Relaxed surfaces of SrLiO (P4/nmm)

Miller indices refer to the conventional cell with roughly a = 3.6 Å, c = 7.9 Å. A slab's termination, or an adsorbate's site, needn't be the most stable one. Unless it was free, the lattice is the bulk crystal's, which may come from another functional.

A (110) slab (10 Li, 10 O and 10 Sr atoms), relaxed in r2SCAN:
30
Lattice="5.1883 0 0 0 8.133 0 0 0 25.7765" pbc="T T F"
Li 0 3.007 7.55
Li 2.594 5.126 7.55
Sr 2.594 1.214 7.726
Sr 0 6.919 7.726
O 0 1.188 7.83
O 2.594 6.945 7.83
O 2.594 1.245 10.257
Sr 0 1.284 10.311
Li 2.594 3.154 10.25
Li 0 4.979 10.25
Sr 2.594 6.849 10.311
O 0 6.888 10.257
O 0 1.218 12.888
Sr 2.594 1.294 12.888
Li 0 3.159 12.888
Li 2.594 4.974 12.888
Sr 0 6.839 12.888
O 2.594 6.915 12.888
O 2.594 1.245 15.519
Sr 0 1.284 15.466
Li 2.594 3.154 15.526
Li 0 4.979 15.526
Sr 2.594 6.849 15.466
O 0 6.888 15.519
O 0 1.188 17.946
O 2.594 6.945 17.946
Sr 2.594 1.214 18.051
Sr 0 6.919 18.051
Li 0 3.007 18.226
Li 2.594 5.126 18.226

A (111) slab (10 Li, 10 O and 10 Sr atoms), relaxed in r2SCAN:
30
Lattice="5.1883 0 0 2.5941 8.5367 0 0 0 27.1971" pbc="T T F"
Li 5.188 3.67 7.692
Sr 2.594 5.41 8.333
O 5.188 5.365 8.389
Sr 5.188 7.743 9.021
O 2.594 7.637 9.135
Li 5.188 0.955 9.311
Li 2.594 2.778 10.139
O 2.594 4.609 10.718
Sr 5.188 4.575 10.764
Sr 2.594 7.041 11.531
O 5.188 6.98 11.473
Li 2.594 0.255 12.074
Li 5.188 1.997 12.61
Sr 2.594 3.77 13.206
O 5.188 3.826 13.219
O 2.594 6.152 13.978
Sr 5.188 6.209 13.991
Li 2.594 7.982 14.587
Li 2.594 1.187 15.123
Sr 5.188 2.938 15.666
O 2.594 2.999 15.724
Sr 2.594 5.404 16.433
O 5.188 5.37 16.479
Li 5.188 7.2 17.058
Li 5.188 0.486 17.886
O 5.188 2.342 18.062
Sr 2.594 2.236 18.176
O 2.594 4.613 18.808
Sr 5.188 4.569 18.864
Li 2.594 6.309 19.505

A (210) slab (14 Li, 14 O and 14 Sr atoms), relaxed in r2SCAN:
42
Lattice="8.133 0 0 0 8.2034 0 0 0 26.0644" pbc="T T F"
Li 5.332 6.81 7.344
Sr 1.146 7.167 7.699
O 6.983 7.19 7.907
Li 3.006 1.326 8.404
O 1.17 1.206 8.646
Sr 6.807 1.267 8.595
Li 5.065 3.769 9.2
Sr 1.169 3.637 9.355
O 6.893 3.634 9.515
O 1.21 6.15 10.012
Li 3.112 6.135 9.999
Sr 6.842 6.127 10.092
Sr 1.24 0.393 10.997
Li 4.964 0.379 11.002
O 6.86 0.426 11.019
O 1.229 2.895 11.742
Li 3.144 2.895 11.723
Sr 6.811 2.878 11.846
Sr 1.279 5.342 12.6
Li 4.993 5.373 12.614
O 6.91 5.358 12.646
O 1.223 7.767 13.419
Li 3.14 7.752 13.45
Sr 6.854 7.784 13.464
Sr 1.322 2.044 14.219
Li 4.989 2.027 14.341
O 6.904 2.027 14.322
O 1.273 4.496 15.046
Li 3.169 4.543 15.062
Sr 6.893 4.529 15.067
Sr 1.291 6.999 15.972
Li 5.021 6.99 16.066
O 6.923 6.975 16.053
O 1.24 1.288 16.549
Sr 6.964 1.285 16.709
Li 3.068 1.153 16.864
O 6.963 3.716 17.419
Sr 1.326 3.655 17.469
Li 5.127 3.596 17.66
O 1.15 5.936 18.157
Sr 6.987 5.958 18.366
Li 2.801 6.316 18.72

A (001) slab (4 Li, 4 O and 4 Sr atoms), relaxed in r2SCAN with the first 4 atoms held:
12
Lattice="3.6687 0 0 0 3.6687 0 0 0 29.7967" pbc="T T F"
O 2.751 2.751 13.918
Sr 0.917 0.917 13.964
Li 2.751 2.751 15.833
Li 0.917 0.917 17.677
Li 2.751 2.751 7.741
Li 0.917 0.917 9.511
O 0.917 0.917 11.445
Sr 2.751 2.751 11.419
Sr 2.751 2.751 19.542
O 0.917 0.917 19.578
O 2.751 2.751 21.966
Sr 0.917 0.917 22.083
